Relaxed crystal structures

Dy2MgSi2 (P4/mbm), relaxed in PBE:
{"group": "P4/mbm", "cell": {"a": 7.172, "c": 4.206}, "sites": [["Dy", "4g", 0.1784, 0.6784, 0], ["Mg", "2b", 0, 0, 0.5], ["Si", "4h", 0.3819, 0.8819, 0.5]]}

DyPd2Si (Pnma), relaxed in PBE:
{"group": "Pnma", "cell": {"a": 7.339, "b": 6.989, "c": 5.534}, "sites": [["Dy", "4c", 0.028, 0.25, 0.1409], ["Pd", "8d", 0.1778, 0.0519, 0.5943], ["Si", "4c", 0.378, 0.25, 0.8584]]}

BaPdSi (P213), relaxed in PBE:
{"group": "P2_13", "cell": {"a": 6.728}, "sites": [["Ba", "4a", 0.1348, 0.1348, 0.1348], ["Pd", "4a", 0.4054, 0.4054, 0.4054], ["Si", "4a", 0.844, 0.844, 0.844]]}

BaPtSi (P213), relaxed in PBE:
{"group": "P2_13", "cell": {"a": 6.705}, "sites": [["Ba", "4a", 0.1353, 0.1353, 0.1353], ["Pt", "4a", 0.406, 0.406, 0.406], ["Si", "4a", 0.8462, 0.8462, 0.8462]]}

BaPt2Si2 (P4/nmm), relaxed in PBE:
{"group": "P4/nmm", "origin": 2, "cell": {"a": 4.419, "c": 10.302}, "sites": [["Ba", "2c", 0.25, 0.25, 0.7441], ["Pt", "2a", 0.75, 0.25, 0], ["Si", "2c", 0.25, 0.25, 0.1161], ["Si", "2b", 0.75, 0.25, 0.5], ["Pt", "2c", 0.25, 0.25, 0.3868]]}

SrPtSi (P213), relaxed in PBE:
{"group": "P2_13", "cell": {"a": 6.545}, "sites": [["Sr", "4a", 0.1302, 0.1302, 0.1302], ["Pt", "4a", 0.4116, 0.4116, 0.4116], ["Si", "4a", 0.8399, 0.8399, 0.8399]]}

LaPtSi (I41md), relaxed in PBE:
{"group": "I4_1md", "cell": {"a": 4.28, "c": 14.647}, "sites": [["La", "4a", 0, 0, 0], ["Pt", "4a", 0, 0, 0.5874], ["Si", "4a", 0, 0, 0.4196]]}

EuPtSi (P213), relaxed in PBE:
{"group": "P2_13", "cell": {"a": 6.439}, "sites": [["Eu", "4a", 0.1221, 0.1221, 0.1221], ["Pt", "4a", 0.4174, 0.4174, 0.4174], ["Si", "4a", 0.8319, 0.8319, 0.8319]]}

SrPt2Si2 (P4/nmm), relaxed in PBE:
{"group": "P4/nmm", "origin": 2, "cell": {"a": 4.324, "c": 9.974}, "sites": [["Sr", "2c", 0.25, 0.25, 0.7449], ["Pt", "2a", 0.75, 0.25, 0], ["Si", "2c", 0.25, 0.25, 0.1266], ["Si", "2b", 0.75, 0.25, 0.5], ["Pt", "2c", 0.25, 0.25, 0.378]]}

Mg2PtSi (P63/mmc), relaxed in PBE:
{"group": "P6_3/mmc", "cell": {"a": 4.309, "c": 8.566}, "sites": [["Mg", "4f", "1/3", "2/3", 0.5843], ["Pt", "2c", "1/3", "2/3", 0.25], ["Si", "2b", 0, 0, 0.25]]}

BaIrSi (P213), relaxed in PBE:
{"group": "P2_13", "cell": {"a": 6.667}, "sites": [["Ba", "4a", 0.1438, 0.1438, 0.1438], ["Ir", "4a", 0.4061, 0.4061, 0.4061], ["Si", "4a", 0.8515, 0.8515, 0.8515]]}

Ba2PtSi3 (P6/mmm), relaxed in PBE:
{"group": "P6/mmm", "cell": {"a": 8.421, "c": 5.022}, "sites": [["Ba", "1a", 0, 0, 0], ["Ba", "3f", 0.5, 0, 0], ["Pt", "2d", "1/3", "2/3", 0.5], ["Si", "6m", 0.1671, 0.3342, 0.5]]}
